Relaxed structures from a DFT study of the gas-phase protolysis MoF5 + HI → MoF4I + HF

They can include metastable forms and fragments. Learned potentials proposed many of the starting structures.

A free molecule (4 F, 1 I and 1 Mo atoms, doublet), relaxed in ωB97X-D3(BJ):
6
pbc="F F F"
Mo 0.103 0.126 0.051
F 1.511 -0.469 1.001
F -0.853 0.334 1.646
F -0.471 1.749 -0.477
F 1.133 0.008 -1.506
I -1.423 -1.749 -0.715

The reactants' complex (5 F, 1 H, 1 I and 1 Mo atoms, doublet), relaxed in ωB97X-D3(BJ):
8
pbc="F F F"
Mo 0.657 0.151 -0.04
F -0.547 1.289 -0.793
F 0.533 1.091 1.575
F 2.261 0.945 -0.394
F 1.127 -1.352 0.875
F 0.756 -0.802 -1.649
I -1.914 -1.198 0.573
H -2.873 -0.125 -0.147
